Relaxed crystal structures

Pd3P2S8 (P-3m1), relaxed in PBE:
{"group": "P-3m1", "cell": {"a": 7.257, "c": 7.616}, "sites": [["Pd", "3e", 0.5, 0, 0], ["P", "2d", "1/3", "2/3", 0.311], ["S", "2d", "1/3", "2/3", 0.5627], ["S", "6i", 0.1869, 0.3738, 0.1685]]}

OsPS (P21/c), relaxed in PBE:
{"group": "P2_1/c", "cell": {"a": 5.817, "b": 5.823, "c": 5.892, "beta": 110.71}, "sites": [["Os", "4e", 0.2739, 0.004, 0.2909], ["P", "4e", 0.3416, 0.3681, 0.1803], ["S", "4e", 0.1593, 0.6136, 0.3645]]}

RhPS (Pmn21), relaxed in PBE:
{"group": "Pmn2_1", "cell": {"a": 3.591, "b": 4.627, "c": 5.684}, "sites": [["Rh", "2a", 0, 0.7614, 0], ["P", "2a", 0, 0.9467, 0.3825], ["S", "2a", 0, 0.5668, 0.6109]]}

ZrP2S6 (P42/m), relaxed in PBE:
{"group": "P4_2/m", "cell": {"a": 6.914, "c": 9.525}, "sites": [["Zr", "2e", 0, 0, 0.25], ["P", "4j", -0.0546, 0.3428, 0], ["S", "4j", 0.1773, 0.1575, 0], ["S", "8k", -0.2029, 0.3047, 0.1815]]}

SnP2S6 (R3), relaxed in PBE:
{"group": "R3", "cell": {"a": 6.143, "c": 22.555}, "sites": [["Sn", "3a", 0, 0, 0], ["P", "3a", 0, 0, 0.3829], ["P", "3a", 0, 0, 0.2836], ["S", "9b", 0.3147, 0.3381, 0.0747], ["S", "9b", 0.0236, 0.3378, -0.0749]]}
